Relaxed surfaces of AuGaTe2 (Ibam)

Miller indices refer to the conventional cell with roughly a = 7.2 Å, b = 10.1 Å, c = 6.7 Å. A slab's termination, or an adsorbate's site, needn't be the most stable one. Unless it was free, the lattice is the bulk crystal's, which may come from another functional.

A (010) slab (6 Au, 6 Ga and 12 Te atoms), relaxed in r2SCAN:
24
Lattice="6.7199 0 0 0 7.1874 0 0 0 27.2923" pbc="T T F"
Te 3.36 1.452 7.154
Te 0 5.735 7.154
Ga 1.68 0 8.606
Ga 5.04 0 8.606
Au 0 3.607 8.645
Au 3.36 3.58 8.645
Te 0 1.441 10.079
Te 3.36 5.747 10.079
Te 3.36 2.15 12.182
Te 0 5.038 12.182
Au 0 0 13.646
Au 3.36 0 13.646
Ga 1.68 3.594 13.646
Ga 5.04 3.594 13.646
Te 0 2.15 15.111
Te 3.36 5.038 15.111
Te 3.36 1.441 17.214
Te 0 5.747 17.214
Au 0 3.58 18.647
Au 3.36 3.607 18.647
Ga 1.68 0 18.686
Ga 5.04 0 18.686
Te 0 1.452 20.138
Te 3.36 5.735 20.138
